Relaxed structures from a DFT study of Ru substituting for Al at the coincidence interface of RuAl(110) with N-terminated TiN(111)

They can include metastable forms and reference structures, such as a clean host or a free molecule. Learned potentials proposed many of the starting structures, and made any amorphous part.

A periodic cell (Al77N84Ru79Ti63), relaxed in r2SCAN with the first 68 atoms held:
303
Lattice="-2.9827 8.4365 0 -17.8964 -4.2182 0 0.0428 -0.6317 20.9972" pbc="T T T"
Ti -6.276 -0.769 17.341
Ti -1.321 0.802 17.264
Ti -15.205 1.019 17.34
Ti -4.257 1.421 17.283
Ti -18.213 1.636 17.342
Ti -11.225 5.445 17.327
Ti -3.301 6.458 17.33
Ti -16.229 -4.036 17.393
Ti -11.24 -2.417 17.398
Ti -17.233 -1.185 17.447
Ti -9.238 -0.168 17.371
Ti -12.188 0.432 17.402
Ti -7.21 2.055 17.411
Ti -16.2 3.789 17.416
Ti -5.223 4.242 17.444
Ti -8.235 4.855 17.353
Ti -6.272 7.06 17.384
Ti -14.247 -1.791 17.511
Ti -10.185 2.658 17.452
Ti -13.209 3.204 17.458
Ti -2.273 3.633 17.485
N -17.883 -4.485 18.329
N -19.894 1.172 18.316
N -3.921 3.05 18.325
N -17.866 3.3 18.32
N -6.909 3.782 18.322
N -18.877 -1.853 18.401
N -2.942 0.342 18.428
N -14.887 2.618 18.404
N -9.933 4.431 18.433
N -4.916 5.973 18.383
N -15.898 -2.361 18.492
N -10.828 -0.698 18.526
N -16.986 0.495 18.493
N -5.899 0.877 18.505
N -8.864 1.602 18.53
N -11.845 2.06 18.506
N -12.892 4.904 18.521
N -12.853 -2.908 18.565
N -7.933 -1.406 18.616
N -13.88 -0.031 18.613
N -7.905 6.545 18.618
Ru -12.301 -0.96 19.931
Ru -15.267 -0.964 19.99
Ru -9.402 -0.799 20.03
Ru -6.415 -0.804 19.986
Al -1.974 1.276 20.005
Ru -18.279 -0.886 20.083
Ru -3.489 -0.833 20.1
Al -13.861 1.266 20.127
Ru -9.4 3.31 20.069
Ru -12.399 3.364 20.076
Al -10.833 5.459 20.068
Al -16.813 -3.007 20.161
Al -10.811 -3.02 20.215
Al -19.839 1.221 20.199
Al -16.813 1.253 20.227
Al -10.934 1.277 20.153
Al -7.927 1.266 20.227
Al -4.974 1.277 20.187
Ru -18.278 3.332 20.22
Ru -3.528 3.348 20.229
Ru -15.349 3.351 20.187
Ru -6.46 3.392 20.171
Al -7.901 5.463 20.235
Al -4.966 5.511 20.235
Ru -3.383 7.598 20.181
Al -13.825 -3.034 20.267
Ru -18.413 -2.36 1.167
Ru -15.413 -2.363 1.218
Ru -12.384 -2.339 1.229
Al -16.876 -0.258 1.245
Al -13.911 -0.263 1.246
Ru -15.366 1.83 1.18
Ru -12.414 1.83 1.157
Ru -9.45 1.831 1.208
Ru -18.373 1.861 1.205
Ru -6.461 1.86 1.219
Ru -3.458 1.89 1.181
Al -13.866 3.968 1.244
Al -10.922 3.962 1.206
Ru -12.387 6.109 1.185
Ru -9.463 6.093 1.154
Ru -6.481 6.091 1.246
Ru -3.481 6.077 1.21
Al -10.933 -0.248 1.264
Al -7.916 -0.243 1.278
Al -4.969 -0.234 1.272
Al -2.03 -0.243 1.258
Al -19.904 3.966 1.304
Al -16.864 3.969 1.316
Al -7.978 3.969 1.274
Al -4.992 3.981 1.346
Al -1.935 3.98 1.265
Al -16.919 -2.364 3.326
Al -13.903 -2.365 3.344
Al -10.901 -2.365 3.339
Ru -15.406 -0.255 3.34
Ru -12.418 -0.256 3.345
Al -10.94 1.848 3.332
Al -19.877 1.863 3.336
Al -16.884 1.86 3.325
Al -13.905 1.85 3.323
Al -7.942 1.855 3.343
Al -4.95 1.863 3.339
Al -1.992 1.861 3.329
Ru -15.378 3.963 3.346
Ru -12.408 3.956 3.316
Ru -9.452 3.96 3.327
Al -10.92 6.072 3.325
Al -7.973 6.073 3.33
Al -4.967 6.074 3.344
Ru -18.382 -0.253 3.351
Ru -9.43 -0.257 3.361
Ru -6.451 -0.25 3.353
Ru -3.482 -0.246 3.356
Ru -18.388 3.97 3.361
Ru -6.47 3.962 3.377
Ru -3.46 3.964 3.368
Ru -3.495 8.19 3.355
Ru -18.409 -2.364 5.449
Ru -15.409 -2.365 5.433
Ru -9.424 -2.378 5.442
Ru -12.437 1.852 5.442
Ru -9.425 1.852 5.429
Al -16.881 3.965 5.447
Al -10.937 3.951 5.447
Ru -9.442 6.07 5.446
Ru -6.464 6.073 5.441
Ru -12.4 -2.374 5.45
Al -16.903 -0.258 5.473
Al -13.913 -0.263 5.463
Al -10.93 -0.258 5.463
Al -7.925 -0.255 5.473
Al -4.971 -0.254 5.473
Al -2.008 -0.255 5.463
Ru -18.388 1.852 5.451
Ru -15.41 1.858 5.451
Ru -6.44 1.857 5.467
Ru -3.484 1.86 5.48
Al -19.886 3.966 5.453
Al -13.899 3.957 5.462
Al -7.957 3.962 5.459
Al -4.954 3.967 5.473
Al -1.989 3.963 5.479
Ru -3.474 6.072 5.453
Al -16.924 -2.376 7.49
Al -13.894 -2.367 7.481
Al -10.87 -2.375 7.533
Al -13.97 1.836 7.545
Al -10.908 1.837 7.457
Al -19.872 1.859 7.549
Al -16.924 1.851 7.536
Al -7.912 1.854 7.523
Al -10.918 6.054 7.522
Al -7.98 6.061 7.522
Al -4.959 6.064 7.534
Ru -15.425 -0.26 7.599
Ru -12.417 -0.258 7.619
Ru -9.411 -0.272 7.567
Ru -6.429 -0.271 7.642
Ru -3.505 -0.291 7.615
Ru -0.521 -0.288 7.566
Ru -18.425 -0.239 7.619
Al -2.021 1.845 7.557
Al -4.969 1.858 7.591
Ru -12.452 3.924 7.624
Ru -18.365 3.958 7.565
Ru -15.361 3.959 7.639
Ru -9.443 3.957 7.578
Ru -6.444 3.991 7.591
Ru -3.474 3.986 7.642
Al -19.906 3.999 9.518
Ru -18.389 -2.408 9.619
Ru -15.447 -2.366 9.58
Ru -12.479 -2.422 9.589
Al -16.946 -0.331 9.571
Al -13.916 -0.251 9.621
Al -10.881 -0.339 9.592
Al -7.934 -0.253 9.564
Al -2.057 -0.237 9.581
Ru -9.391 1.797 9.622
Ru -12.307 1.853 9.572
Al -10.877 3.913 9.62
Al -7.93 3.923 9.565
Al -4.908 3.914 9.639
Al -16.937 3.975 9.628
Ru -9.371 -2.443 9.677
Al -5.013 -0.269 9.724
Ru -3.447 1.823 9.722
Ru -15.536 1.85 9.726
Ru -6.443 1.887 9.724
Al -1.979 3.91 9.679
Ru -18.479 1.927 9.804
Ru -9.438 6 9.81
Ru -6.445 5.982 9.766
Ru -13.914 3.895 9.889
Ru -3.541 6.142 9.859
N -7.946 -1.338 11.168
N -0.009 -0.301 11.22
N -1.967 5.244 11.175
N -7.913 6.615 11.175
N -2.949 0.3 11.276
N -16.724 0.521 11.254
N -3.997 3.146 11.288
N -17.84 3.35 11.3
N -6.975 3.61 11.259
N -9.941 4.33 11.294
N -5.013 5.914 11.267
N -18.854 -1.613 11.382
N -10.915 -0.755 11.446
N -5.912 0.776 11.364
N -14.824 2.793 11.374
N -12.865 4.887 11.366
N -12.883 -2.929 11.476
N -15.88 -2.293 11.473
N -13.846 -0.156 11.496
N -8.924 1.428 11.474
N -11.894 2.142 11.484
Ti -2.636 2.004 12.336
Ti -5.656 2.551 12.344
Ti -19.495 2.792 12.282
Ti -14.545 -3.398 12.397
Ti -17.544 -2.791 12.384
Ti -9.575 -1.85 12.435
Ti -18.549 -0.023 12.449
Ti -7.602 0.355 12.442
Ti -10.598 0.96 12.362
Ti -13.539 1.574 12.361
Ti -16.518 2.185 12.387
Ti -8.625 3.154 12.383
Ti -3.65 4.778 12.395
Ti -6.6 5.377 12.428
Ti -4.604 7.628 12.4
Ti -12.54 -1.238 12.461
Ti -15.526 -0.632 12.453
Ti -4.616 -0.236 12.465
Ti -11.573 3.78 12.527
Ti -14.56 4.434 12.525
Ti -9.565 5.979 12.453
N -1.313 0.852 13.637
N -18.185 1.671 13.622
N -2.295 3.665 13.642
N -5.276 4.234 13.634
N -8.25 4.839 13.649
N -3.286 6.461 13.603
N -6.274 7.039 13.641
N -16.222 -4.005 13.662
N -11.221 -2.376 13.749
N -14.213 -1.797 13.746
N -17.197 -1.163 13.685
N -6.276 -0.794 13.684
N -9.243 -0.189 13.723
N -15.198 1.052 13.703
N -4.284 1.445 13.654
N -7.258 2.026 13.679
N -10.23 2.628 13.723
N -13.212 3.233 13.744
N -16.195 3.846 13.721
N -11.222 5.465 13.697
N -12.217 0.429 13.751
Ti -17.865 -4.539 14.815
Ti -2.966 0.266 14.839
Ti -15.886 -2.302 14.935
Ti -18.878 -1.703 14.865
Ti -7.904 -1.325 14.912
Ti -10.869 -0.725 14.938
Ti -13.88 -0.127 14.942
Ti -16.867 0.501 14.898
Ti -5.945 0.879 14.887
Ti -19.856 1.127 14.851
Ti -8.906 1.502 14.93
Ti -11.893 2.098 14.95
Ti -14.852 2.703 14.93
Ti -3.938 3.117 14.854
Ti -17.853 3.301 14.862
Ti -6.925 3.71 14.869
Ti -9.89 4.333 14.909
Ti -4.978 5.932 14.866
Ti -7.934 6.534 14.887
Ti -12.893 -2.908 14.968
Ti -12.87 4.939 14.955
N -1.641 -0.85 16.046
N -19.527 2.798 16.05
N -14.536 -3.429 16.127
N -17.538 -2.846 16.06
N -4.614 -0.256 16.104
N -18.537 -0.055 16.098
N -7.588 0.372 16.147
N -2.631 1.982 16.052
N -16.54 2.169 16.105
N -5.601 2.583 16.08
N -8.578 3.185 16.118
N -11.555 3.766 16.143
N -3.616 4.782 16.054
N -6.591 5.397 16.079
N -9.562 6.003 16.113
N -9.567 -1.83 16.156
N -12.556 -1.249 16.19
N -15.548 -0.674 16.168
N -10.562 0.976 16.161
N -13.545 1.548 16.151
N -14.529 4.364 16.158

A periodic cell (Al77N84Ru79Ti63), relaxed in r2SCAN with the first 68 atoms held:
303
Lattice="-2.9827 8.4365 0 -17.8964 -4.2182 0 0.0428 -0.6317 20.9972" pbc="T T T"
Ti -6.276 -0.769 17.341
Ti -1.321 0.802 17.264
Ti -15.205 1.019 17.34
Ti -4.257 1.421 17.283
Ti -18.213 1.636 17.342
Ti -11.225 5.445 17.327
Ti -3.301 6.458 17.33
Ti -16.229 -4.036 17.393
Ti -11.24 -2.417 17.398
Ti -17.233 -1.185 17.447
Ti -9.238 -0.168 17.371
Ti -12.188 0.432 17.402
Ti -7.21 2.055 17.411
Ti -16.2 3.789 17.416
Ti -5.223 4.242 17.444
Ti -8.235 4.855 17.353
Ti -6.272 7.06 17.384
Ti -14.247 -1.791 17.511
Ti -10.185 2.658 17.452
Ti -13.209 3.204 17.458
Ti -2.273 3.633 17.485
N -17.883 -4.485 18.329
N -19.894 1.172 18.316
N -3.921 3.05 18.325
N -17.866 3.3 18.32
N -6.909 3.782 18.322
N -18.877 -1.853 18.401
N -2.942 0.342 18.428
N -14.887 2.618 18.404
N -9.933 4.431 18.433
N -4.916 5.973 18.383
N -15.898 -2.361 18.492
N -10.828 -0.698 18.526
N -16.986 0.495 18.493
N -5.899 0.877 18.505
N -8.864 1.602 18.53
N -11.845 2.06 18.506
N -12.892 4.904 18.521
N -12.853 -2.908 18.565
N -7.933 -1.406 18.616
N -13.88 -0.031 18.613
N -7.905 6.545 18.618
Ru -12.301 -0.96 19.931
Ru -15.267 -0.964 19.99
Ru -9.402 -0.799 20.03
Ru -6.415 -0.804 19.986
Al -1.974 1.276 20.005
Ru -18.279 -0.886 20.083
Ru -3.489 -0.833 20.1
Al -13.861 1.266 20.127
Ru -9.4 3.31 20.069
Ru -12.399 3.364 20.076
Al -10.833 5.459 20.068
Al -16.813 -3.007 20.161
Al -10.811 -3.02 20.215
Al -19.839 1.221 20.199
Al -16.813 1.253 20.227
Al -10.934 1.277 20.153
Al -7.927 1.266 20.227
Al -4.974 1.277 20.187
Ru -18.278 3.332 20.22
Ru -3.528 3.348 20.229
Ru -15.349 3.351 20.187
Ru -6.46 3.392 20.171
Al -7.901 5.463 20.235
Al -4.966 5.511 20.235
Ru -3.383 7.598 20.181
Al -13.825 -3.034 20.267
Ru -18.416 -2.355 1.164
Ru -15.413 -2.358 1.214
Ru -12.382 -2.334 1.224
Al -16.879 -0.252 1.236
Al -13.91 -0.257 1.234
Ru -15.366 1.838 1.177
Ru -12.413 1.837 1.155
Ru -9.447 1.837 1.207
Ru -18.375 1.868 1.203
Ru -6.459 1.868 1.22
Ru -3.46 1.895 1.183
Al -13.865 3.974 1.244
Al -10.92 3.967 1.205
Ru -12.383 6.114 1.181
Ru -9.461 6.097 1.155
Ru -6.481 6.096 1.248
Ru -3.481 6.085 1.211
Al -10.929 -0.242 1.255
Al -7.907 -0.237 1.27
Al -4.968 -0.228 1.274
Al -2.031 -0.238 1.26
Al -19.904 3.973 1.307
Al -16.865 3.975 1.316
Al -7.979 3.974 1.276
Al -4.99 3.988 1.347
Al -1.942 3.986 1.259
Al -16.925 -2.35 3.319
Al -13.901 -2.354 3.335
Al -10.895 -2.355 3.331
Ru -18.393 -0.239 3.335
Ru -15.409 -0.244 3.314
Ru -12.413 -0.245 3.321
Ru -9.416 -0.244 3.341
Al -19.878 1.878 3.341
Al -16.889 1.872 3.323
Al -13.903 1.862 3.316
Al -10.932 1.86 3.323
Al -7.939 1.869 3.345
Al -4.951 1.876 3.342
Al -1.994 1.872 3.33
Ru -15.379 3.973 3.346
Ru -12.404 3.968 3.316
Ru -9.45 3.973 3.332
Al -10.918 6.082 3.328
Al -7.973 6.085 3.334
Al -4.965 6.086 3.346
Ru -6.45 -0.237 3.355
Ru -3.482 -0.235 3.36
Ru -18.386 3.984 3.365
Ru -6.47 3.976 3.379
Ru -3.462 3.977 3.371
Ru -3.495 8.202 3.358
Ru -12.392 -2.354 5.437
Ru -9.427 -2.362 5.445
Ru -18.41 -2.347 5.449
Ru -15.412 -2.345 5.422
Al -16.932 -0.239 5.42
Al -13.915 -0.249 5.395
Al -10.893 -0.24 5.403
Ru -15.41 1.866 5.443
Ru -12.427 1.862 5.426
Ru -9.423 1.878 5.429
Ru -6.463 6.093 5.445
Al -7.929 -0.237 5.473
Al -4.975 -0.237 5.479
Al -2.007 -0.234 5.471
Ru -18.387 1.881 5.458
Ru -6.442 1.875 5.474
Ru -3.486 1.879 5.483
Al -19.886 3.985 5.46
Al -16.87 3.983 5.467
Al -13.9 3.972 5.464
Al -10.942 3.971 5.462
Al -7.954 3.983 5.465
Al -4.955 3.987 5.478
Al -1.987 3.987 5.478
Ru -9.446 6.087 5.452
Ru -3.475 6.093 5.46
Al -10.892 -2.358 7.54
Al -16.904 -2.336 7.48
Al -13.898 -2.349 7.459
Ru -15.4 -0.211 7.521
Ru -12.432 -0.241 7.504
Al -16.917 1.893 7.548
Al -13.939 1.873 7.52
Al -10.917 1.865 7.458
Al -7.919 1.871 7.53
Al -10.934 6.08 7.538
Al -7.98 6.084 7.526
Al -4.956 6.094 7.539
Ru -6.439 -0.251 7.649
Ru -3.507 -0.267 7.619
Ru -18.406 -0.205 7.609
Ru -9.44 -0.247 7.558
Ru -0.518 -0.248 7.579
Al -19.872 1.891 7.559
Al -4.971 1.88 7.598
Al -2.023 1.876 7.555
Ru -18.375 3.997 7.586
Ru -12.436 3.955 7.622
Ru -9.436 3.981 7.588
Ru -6.443 4.011 7.598
Ru -3.473 4.015 7.645
Ru -15.378 3.978 7.659
Al -19.903 4.041 9.54
Ru -12.49 -2.354 9.605
Ru -18.379 -2.341 9.603
Ru -15.438 -2.254 9.579
Al -10.936 -0.302 9.562
Al -7.962 -0.252 9.564
Al -16.917 -0.237 9.558
Ru -13.9 -0.239 9.573
Al -2.048 -0.198 9.58
Ru -12.33 1.826 9.57
Ru -9.407 1.822 9.627
Al -10.889 3.946 9.617
Al -7.925 3.946 9.576
Al -4.909 3.938 9.648
Ru -9.41 -2.386 9.704
Al -5.02 -0.245 9.728
Ru -15.453 1.848 9.69
Ru -3.44 1.85 9.721
Ru -6.452 1.904 9.729
Al -16.956 4.031 9.656
Al -1.978 3.954 9.663
Ru -18.453 1.962 9.804
Al -13.858 3.917 9.806
Ru -9.438 6.016 9.811
Ru -6.442 6.014 9.767
Ru -3.54 6.184 9.869
N -7.933 -1.334 11.182
N 0.006 -0.33 11.24
N -1.956 5.236 11.182
N -7.913 6.614 11.184
N -2.945 0.304 11.275
N -16.789 0.49 11.322
N -3.997 3.148 11.291
N -17.829 3.345 11.315
N -6.979 3.606 11.268
N -9.945 4.332 11.29
N -5.014 5.9 11.27
N -18.851 -1.64 11.397
N -10.89 -0.763 11.422
N -5.907 0.777 11.361
N -14.848 2.824 11.388
N -12.896 4.861 11.372
N -12.861 -2.984 11.461
N -15.878 -2.357 11.487
N -13.837 -0.15 11.53
N -8.926 1.427 11.471
N -11.918 2.167 11.483
Ti -10.61 0.971 12.346
Ti -2.631 2.003 12.34
Ti -5.656 2.549 12.345
Ti -19.486 2.772 12.289
Ti -14.515 -3.427 12.432
Ti -17.534 -2.804 12.386
Ti -9.57 -1.854 12.428
Ti -12.528 -1.265 12.441
Ti -15.512 -0.656 12.397
Ti -7.604 0.351 12.441
Ti -13.553 1.584 12.37
Ti -16.495 2.164 12.357
Ti -8.63 3.155 12.388
Ti -3.654 4.774 12.395
Ti -6.603 5.376 12.426
Ti -4.601 7.621 12.396
Ti -4.615 -0.237 12.467
Ti -18.528 -0.039 12.463
Ti -11.577 3.787 12.523
Ti -14.516 4.392 12.532
Ti -9.566 5.981 12.455
N -1.314 0.84 13.643
N -18.19 1.659 13.634
N -2.294 3.657 13.649
N -5.278 4.23 13.637
N -3.285 6.454 13.608
N -6.274 7.037 13.64
N -16.219 -4.022 13.679
N -14.205 -1.805 13.74
N -17.196 -1.182 13.692
N -6.276 -0.792 13.687
N -9.243 -0.187 13.72
N -12.214 0.424 13.747
N -15.203 1.038 13.704
N -4.286 1.442 13.657
N -7.258 2.023 13.681
N -10.232 2.626 13.717
N -16.199 3.834 13.735
N -8.25 4.837 13.651
N -11.221 5.467 13.698
N -11.217 -2.379 13.751
N -13.208 3.229 13.753
Ti -17.862 -4.545 14.82
Ti -2.97 0.26 14.842
Ti -15.88 -2.307 14.93
Ti -18.887 -1.716 14.878
Ti -7.902 -1.324 14.913
Ti -10.864 -0.718 14.927
Ti -13.875 -0.138 14.942
Ti -16.861 0.489 14.894
Ti -5.946 0.879 14.889
Ti -19.863 1.113 14.862
Ti -8.91 1.497 14.929
Ti -11.897 2.095 14.943
Ti -14.865 2.706 14.935
Ti -3.94 3.111 14.857
Ti -17.856 3.286 14.871
Ti -6.925 3.71 14.87
Ti -9.893 4.331 14.911
Ti -4.979 5.93 14.866
Ti -7.935 6.531 14.887
Ti -12.886 -2.906 14.979
Ti -12.871 4.939 14.96
N -1.642 -0.853 16.048
N -14.532 -3.436 16.127
N -17.534 -2.85 16.062
N -4.616 -0.258 16.105
N -18.537 -0.062 16.1
N -7.59 0.372 16.147
N -2.631 1.978 16.055
N -16.541 2.16 16.108
N -5.606 2.58 16.081
N -19.528 2.792 16.054
N -8.579 3.185 16.117
N -11.554 3.764 16.143
N -3.62 4.777 16.058
N -6.593 5.396 16.081
N -9.563 6.001 16.113
N -9.567 -1.829 16.155
N -12.554 -1.249 16.189
N -15.544 -0.677 16.167
N -10.563 0.976 16.161
N -13.546 1.544 16.15
N -14.527 4.361 16.161

A periodic cell (Al77N84Ru79Ti63), relaxed in r2SCAN with the first 68 atoms held:
303
Lattice="-2.9827 8.4365 0 -17.8964 -4.2182 0 0.0428 -0.6317 20.9972" pbc="T T T"
Ti -6.276 -0.769 17.341
Ti -1.321 0.802 17.264
Ti -15.205 1.019 17.34
Ti -4.257 1.421 17.283
Ti -18.213 1.636 17.342
Ti -11.225 5.445 17.327
Ti -3.301 6.458 17.33
Ti -16.229 -4.036 17.393
Ti -11.24 -2.417 17.398
Ti -17.233 -1.185 17.447
Ti -9.238 -0.168 17.371
Ti -12.188 0.432 17.402
Ti -7.21 2.055 17.411
Ti -16.2 3.789 17.416
Ti -5.223 4.242 17.444
Ti -8.235 4.855 17.353
Ti -6.272 7.06 17.384
Ti -14.247 -1.791 17.511
Ti -10.185 2.658 17.452
Ti -13.209 3.204 17.458
Ti -2.273 3.633 17.485
N -17.883 -4.485 18.329
N -19.894 1.172 18.316
N -3.921 3.05 18.325
N -17.866 3.3 18.32
N -6.909 3.782 18.322
N -18.877 -1.853 18.401
N -2.942 0.342 18.428
N -14.887 2.618 18.404
N -9.933 4.431 18.433
N -4.916 5.973 18.383
N -15.898 -2.361 18.492
N -10.828 -0.698 18.526
N -16.986 0.495 18.493
N -5.899 0.877 18.505
N -8.864 1.602 18.53
N -11.845 2.06 18.506
N -12.892 4.904 18.521
N -12.853 -2.908 18.565
N -7.933 -1.406 18.616
N -13.88 -0.031 18.613
N -7.905 6.545 18.618
Ru -12.301 -0.96 19.931
Ru -15.267 -0.964 19.99
Ru -9.402 -0.799 20.03
Ru -6.415 -0.804 19.986
Al -1.974 1.276 20.005
Ru -18.279 -0.886 20.083
Ru -3.489 -0.833 20.1
Al -13.861 1.266 20.127
Ru -9.4 3.31 20.069
Ru -12.399 3.364 20.076
Al -10.833 5.459 20.068
Al -16.813 -3.007 20.161
Al -10.811 -3.02 20.215
Al -19.839 1.221 20.199
Al -16.813 1.253 20.227
Al -10.934 1.277 20.153
Al -7.927 1.266 20.227
Al -4.974 1.277 20.187
Ru -18.278 3.332 20.22
Ru -3.528 3.348 20.229
Ru -15.349 3.351 20.187
Ru -6.46 3.392 20.171
Al -7.901 5.463 20.235
Al -4.966 5.511 20.235
Ru -3.383 7.598 20.181
Al -13.825 -3.034 20.267
Ru -18.412 -2.363 1.167
Ru -15.412 -2.364 1.216
Ru -12.381 -2.34 1.225
Al -16.879 -0.259 1.24
Al -13.91 -0.263 1.237
Ru -15.366 1.83 1.178
Ru -12.412 1.83 1.154
Ru -9.446 1.831 1.205
Ru -18.371 1.861 1.206
Ru -6.456 1.86 1.218
Ru -3.454 1.89 1.182
Al -13.863 3.968 1.244
Al -10.917 3.961 1.204
Ru -12.382 6.109 1.18
Ru -9.458 6.093 1.153
Ru -6.477 6.088 1.246
Ru -3.478 6.077 1.213
Al -10.928 -0.248 1.256
Al -7.908 -0.243 1.27
Al -4.96 -0.234 1.268
Al -2.026 -0.245 1.26
Al -19.901 3.965 1.307
Al -16.863 3.968 1.317
Al -7.976 3.967 1.275
Al -4.986 3.981 1.348
Al -1.932 3.98 1.267
Al -16.917 -2.368 3.326
Al -13.901 -2.366 3.334
Al -10.893 -2.365 3.333
Ru -15.411 -0.259 3.324
Ru -12.415 -0.255 3.323
Ru -9.418 -0.255 3.339
Ru -6.434 -0.25 3.341
Al -10.93 1.849 3.324
Al -19.867 1.861 3.341
Al -16.881 1.86 3.328
Al -13.902 1.852 3.315
Al -7.933 1.854 3.34
Al -4.939 1.864 3.338
Al -1.985 1.859 3.333
Ru -15.375 3.963 3.348
Ru -12.4 3.959 3.315
Ru -9.445 3.959 3.329
Al -10.911 6.072 3.323
Al -7.964 6.07 3.333
Al -4.96 6.071 3.347
Ru -18.376 -0.255 3.354
Ru -3.473 -0.248 3.358
Ru -18.381 3.968 3.368
Ru -6.462 3.961 3.378
Ru -3.451 3.964 3.372
Ru -3.488 8.186 3.359
Ru -15.402 -2.378 5.428
Ru -12.397 -2.366 5.433
Ru -9.413 -2.366 5.442
Al -13.936 -0.264 5.407
Al -10.914 -0.254 5.404
Al -7.895 -0.252 5.434
Ru -12.431 1.848 5.427
Ru -9.415 1.847 5.428
Ru -15.398 1.855 5.448
Ru -9.434 6.064 5.448
Ru -6.455 6.07 5.444
Ru -18.398 -2.367 5.455
Al -16.89 -0.261 5.478
Al -4.963 -0.258 5.473
Al -1.999 -0.257 5.47
Ru -18.373 1.85 5.462
Ru -6.426 1.859 5.463
Ru -3.472 1.858 5.484
Al -19.878 3.959 5.462
Al -16.861 3.961 5.469
Al -13.888 3.959 5.462
Al -10.933 3.952 5.454
Al -7.949 3.96 5.461
Al -4.941 3.967 5.477
Al -1.975 3.962 5.487
Ru -3.463 6.07 5.457
Al -10.911 1.84 7.449
Al -16.902 -2.372 7.491
Al -13.879 -2.379 7.476
Al -10.879 -2.389 7.516
Ru -12.395 -0.27 7.511
Ru -9.436 -0.281 7.535
Al -13.927 1.845 7.532
Al -7.895 1.847 7.505
Al -10.906 6.048 7.527
Al -7.975 6.058 7.526
Al -4.949 6.063 7.537
Ru -15.374 -0.264 7.594
Ru -6.436 -0.277 7.636
Ru -3.5 -0.293 7.621
Ru -0.511 -0.289 7.577
Ru -18.402 -0.24 7.631
Al -16.893 1.845 7.555
Al -2.009 1.844 7.564
Al -19.858 1.853 7.556
Al -4.96 1.853 7.593
Ru -12.418 3.942 7.634
Ru -9.425 3.942 7.591
Ru -18.361 3.952 7.58
Ru -15.365 3.956 7.631
Ru -6.429 3.989 7.591
Ru -3.459 3.984 7.649
Al -19.891 3.993 9.529
Ru -18.365 -2.403 9.618
Ru -15.428 -2.368 9.581
Ru -12.452 -2.386 9.588
Al -16.898 -0.294 9.569
Al -13.854 -0.256 9.614
Ru -10.945 -0.3 9.586
Al -7.945 -0.292 9.559
Al -2.044 -0.23 9.588
Ru -12.319 1.808 9.582
Ru -9.351 1.758 9.589
Al -10.852 3.873 9.633
Al -7.907 3.931 9.567
Al -4.902 3.908 9.641
Al -16.92 3.958 9.637
Ru -9.381 -2.389 9.663
Al -5.014 -0.275 9.723
Ru -3.442 1.822 9.726
Ru -15.422 1.86 9.706
Ru -6.448 1.874 9.718
Al -1.962 3.906 9.69
Ru -18.448 1.918 9.82
Al -13.867 3.932 9.796
Ru -9.445 5.987 9.819
Ru -6.433 5.987 9.767
Ru -3.534 6.139 9.86
N -7.922 -1.343 11.193
N -0.008 -0.305 11.22
N -1.97 5.24 11.185
N -7.906 6.622 11.174
N -2.947 0.3 11.279
N -16.77 0.497 11.293
N -4.001 3.143 11.292
N -17.848 3.348 11.306
N -6.983 3.607 11.266
N -9.953 4.341 11.309
N -5.009 5.911 11.269
N -12.877 -2.963 11.447
N -18.86 -1.618 11.38
N -5.912 0.78 11.366
N -14.866 2.846 11.391
N -12.9 4.868 11.358
N -15.88 -2.304 11.473
N -10.902 -0.761 11.489
N -13.873 -0.173 11.504
N -8.943 1.447 11.485
N -11.925 2.171 11.492
Ti -13.575 1.579 12.314
Ti -2.637 2.002 12.341
Ti -16.516 2.174 12.34
Ti -5.66 2.551 12.346
Ti -19.498 2.785 12.292
Ti -14.525 -3.4 12.396
Ti -17.544 -2.795 12.384
Ti -9.573 -1.862 12.42
Ti -12.543 -1.263 12.45
Ti -7.614 0.361 12.429
Ti -10.624 0.962 12.372
Ti -8.636 3.159 12.381
Ti -3.657 4.775 12.399
Ti -6.604 5.38 12.427
Ti -4.605 7.628 12.401
Ti -15.533 -0.644 12.463
Ti -4.621 -0.235 12.466
Ti -18.546 -0.028 12.458
Ti -11.586 3.793 12.522
Ti -14.528 4.402 12.536
Ti -9.577 5.984 12.462
N -1.316 0.849 13.64
N -18.195 1.667 13.628
N -2.299 3.661 13.648
N -5.28 4.233 13.636
N -3.29 6.459 13.607
N -6.278 7.039 13.642
N -16.226 -4.01 13.668
N -14.216 -1.804 13.747
N -17.204 -1.172 13.693
N -6.277 -0.788 13.687
N -9.246 -0.181 13.724
N -12.228 0.433 13.746
N -15.209 1.052 13.7
N -4.287 1.445 13.657
N -7.262 2.027 13.681
N -10.237 2.635 13.724
N -13.217 3.234 13.747
N -16.207 3.841 13.731
N -8.251 4.841 13.653
N -11.225 5.469 13.704
N -11.224 -2.377 13.754
Ti -17.869 -4.543 14.818
Ti -2.97 0.265 14.841
Ti -15.888 -2.305 14.935
Ti -18.881 -1.707 14.868
Ti -7.908 -1.315 14.909
Ti -10.867 -0.719 14.938
Ti -13.866 -0.129 14.935
Ti -16.873 0.498 14.899
Ti -5.946 0.881 14.89
Ti -19.867 1.123 14.858
Ti -8.914 1.505 14.928
Ti -11.906 2.108 14.943
Ti -14.866 2.701 14.929
Ti -3.943 3.114 14.857
Ti -17.859 3.298 14.861
Ti -6.928 3.713 14.87
Ti -9.893 4.334 14.915
Ti -4.98 5.932 14.866
Ti -7.936 6.533 14.892
Ti -12.893 -2.898 14.976
Ti -12.879 4.948 14.957
N -1.643 -0.851 16.048
N -14.535 -3.432 16.127
N -17.537 -2.848 16.061
N -4.617 -0.255 16.104
N -18.539 -0.057 16.1
N -7.591 0.375 16.146
N -13.55 1.547 16.149
N -2.633 1.98 16.053
N -16.544 2.167 16.105
N -5.605 2.582 16.081
N -19.531 2.796 16.052
N -8.581 3.188 16.118
N -11.558 3.767 16.142
N -3.621 4.779 16.058
N -6.595 5.398 16.08
N -9.566 6.006 16.113
N -9.568 -1.827 16.157
N -12.557 -1.248 16.192
N -15.548 -0.674 16.165
N -10.565 0.979 16.161
N -14.531 4.363 16.157
